Relaxed structures from a DFT study of atomic O adsorbed on α-cristobalite SiO2(101) with 4.9 F per nm²

They can include metastable forms and reference structures, such as a clean host or a free molecule. Learned potentials proposed many of the starting structures, and made any amorphous part.

A slab (F8H8O57Si32), relaxed in r2SCAN+rVV10 with the first 40 atoms held:
105
Lattice="12.8567 0 0 -2.0524 12.6918 0 0 0 25" pbc="T T F"
H 7.08 2.814 5
H 3.353 5.987 5
H -0.375 9.16 5
H 8.755 12.333 5
H 1.73 0.184 5.474
H 10.859 3.357 5.474
H 7.132 6.53 5.474
H 3.405 9.703 5.474
O 5.86 1.102 6.332
O 2.133 4.275 6.332
O 11.262 7.448 6.332
O 7.535 10.621 6.332
Si 6.589 2.542 6.355
Si 2.862 5.715 6.355
Si -0.866 8.888 6.355
Si 8.264 12.061 6.355
Si 2.254 0.294 6.843
O 9.267 0.518 6.773
Si 11.383 3.467 6.843
O 5.539 3.691 6.773
Si 7.656 6.64 6.843
O 1.812 6.864 6.773
Si 3.929 9.813 6.843
O 10.941 10.037 6.773
O 0 2.816 6.898
O 9.129 5.989 6.898
O 5.402 9.162 6.898
O 1.675 12.335 6.898
Si 5.232 0.017 7.345
O 2.383 1.84 7.29
Si 1.505 3.19 7.345
O 11.512 5.013 7.29
Si 10.634 6.363 7.345
O 7.785 8.186 7.29
Si 6.907 9.536 7.345
O 4.058 11.358 7.29
O 7.806 2.577 7.414
O 4.078 5.75 7.414
O 0.351 8.923 7.414
O 9.48 12.096 7.414
Si 5.376 4.89 7.847
Si 1.649 8.064 7.846
Si 10.78 11.238 7.844
Si 9.101 1.713 7.854
O 10.406 2.671 7.866
O 6.679 5.847 7.865
O 2.952 9.023 7.866
O -0.773 12.194 7.867
O 5.185 0.702 8.805
O 1.558 3.837 8.825
O 10.682 6.99 8.833
O 6.922 10.178 8.832
O 8.902 1.108 9.338
O 5.186 4.292 9.334
O 1.463 7.473 9.336
O 10.603 10.638 9.331
Si 4.774 0.39 10.325
O 0.433 2.037 10.318
Si 1.08 3.513 10.329
O 9.527 5.185 10.319
Si 10.204 6.65 10.336
O 5.808 8.37 10.331
Si 6.496 9.83 10.349
O 2.186 11.578 10.455
O 11.105 0.623 10.703
Si 9.602 1.206 10.795
O 7.339 3.778 10.792
Si 5.854 4.398 10.806
O -0.012 4.601 10.796
O 3.617 6.948 10.791
Si 2.131 7.576 10.806
O 9.128 7.748 10.816
O -0.056 10.178 10.75
Si -1.565 10.753 10.791
O 3.665 1.415 10.88
O 5.452 10.917 10.934
O 6.217 0.693 11.077
Si 12.575 0.95 11.263
O 9.692 2.744 11.276
O 2.327 3.607 11.348
Si 8.835 4.1 11.289
O 5.973 5.936 11.283
Si 5.109 7.287 11.295
O 2.264 9.11 11.291
O 7.787 9.905 11.316
Si 1.416 10.471 11.338
O -1.47 12.289 11.277
O 11.453 6.727 11.354
Si 3.569 2.712 11.846
O 4.925 3.57 11.827
Si -0.135 5.85 11.813
O 1.2 6.745 11.823
Si 9.038 9.018 11.806
O 10.393 9.886 11.806
O 8.806 0.334 11.884
Si 5.578 11.971 12.155
O 6.176 0.033 12.409
F 12.499 1.529 12.722
F 8.814 4.685 12.748
F 5.071 7.871 12.754
F 1.307 10.982 12.817
F 3.306 2.24 13.314
F -0.371 5.325 13.268
F 8.784 8.529 13.271
F 5.855 11.222 13.503

A slab (F8H8O57Si32), relaxed in r2SCAN+rVV10 with the first 40 atoms held:
105
Lattice="12.8567 0 0 -2.0524 12.6918 0 0 0 25" pbc="T T F"
H 7.08 2.814 5
H 3.353 5.987 5
H -0.375 9.16 5
H 8.755 12.333 5
H 1.73 0.184 5.474
H 10.859 3.357 5.474
H 7.132 6.53 5.474
H 3.405 9.703 5.474
O 5.86 1.102 6.332
O 2.133 4.275 6.332
O 11.262 7.448 6.332
O 7.535 10.621 6.332
Si 6.589 2.542 6.355
Si 2.862 5.715 6.355
Si -0.866 8.888 6.355
Si 8.264 12.061 6.355
Si 2.254 0.294 6.843
O 9.267 0.518 6.773
Si 11.383 3.467 6.843
O 5.539 3.691 6.773
Si 7.656 6.64 6.843
O 1.812 6.864 6.773
Si 3.929 9.813 6.843
O 10.941 10.037 6.773
O 0 2.816 6.898
O 9.129 5.989 6.898
O 5.402 9.162 6.898
O 1.675 12.335 6.898
Si 5.232 0.017 7.345
O 2.383 1.84 7.29
Si 1.505 3.19 7.345
O 11.512 5.013 7.29
Si 10.634 6.363 7.345
O 7.785 8.186 7.29
Si 6.907 9.536 7.345
O 4.058 11.358 7.29
O 7.806 2.577 7.414
O 4.078 5.75 7.414
O 0.351 8.923 7.414
O 9.48 12.096 7.414
Si 9.104 1.717 7.843
Si 5.373 4.891 7.846
Si 1.647 8.061 7.846
Si 10.778 11.238 7.844
O 10.406 2.675 7.864
O 6.674 5.85 7.864
O 2.95 9.021 7.865
O -0.775 12.193 7.865
O 5.28 0.672 8.822
O 1.545 3.829 8.829
O 6.948 10.213 8.81
O 10.646 6.951 8.858
O 8.916 1.109 9.324
O 5.158 4.29 9.326
O 1.469 7.455 9.336
O 10.589 10.637 9.328
O 9.042 5.32 10.151
Si 4.76 0.394 10.323
O 0.212 2.147 10.301
Si 0.976 3.572 10.316
Si 9.916 6.678 10.274
O 2.023 11.628 10.319
Si 6.55 9.999 10.355
O 3.829 7.102 10.48
O 6.018 8.488 10.497
O 3.693 1.527 10.745
O -0.035 4.776 10.691
Si 2.323 7.626 10.697
O 9.021 7.959 10.662
Si 9.542 1.326 10.8
Si 5.768 4.404 10.818
O -0.096 10.171 10.774
Si -1.579 10.795 10.785
O 5.438 11.083 10.788
O 11.001 0.65 10.896
O 7.182 3.626 10.898
O 9.685 2.909 11.117
Si 8.669 4.156 11.211
O 6.048 5.947 11.219
O 2.31 9.164 11.17
O -1.496 12.358 11.193
Si 12.519 1 11.292
Si 5.225 7.326 11.252
O 7.835 10.194 11.311
Si 1.401 10.485 11.263
O 5.983 0.454 11.37
O 2.163 3.547 11.398
O 10.95 6.454 11.49
Si 8.995 9.16 11.748
Si 3.479 2.725 11.81
O 4.742 3.72 11.846
O 10.392 9.949 11.833
Si 5.235 12.317 11.817
O 8.566 0.6 11.854
Si -0.504 5.78 11.854
O 1.817 6.615 11.898
O 0.434 7.126 12.031
F 8.749 4.753 12.663
F 4.968 7.751 12.742
F 1.4 10.999 12.747
F 12.593 1.543 12.765
F 3.287 2.126 13.243
F -0.594 4.992 13.203
F 8.674 8.568 13.162
F 5.015 11.752 13.261
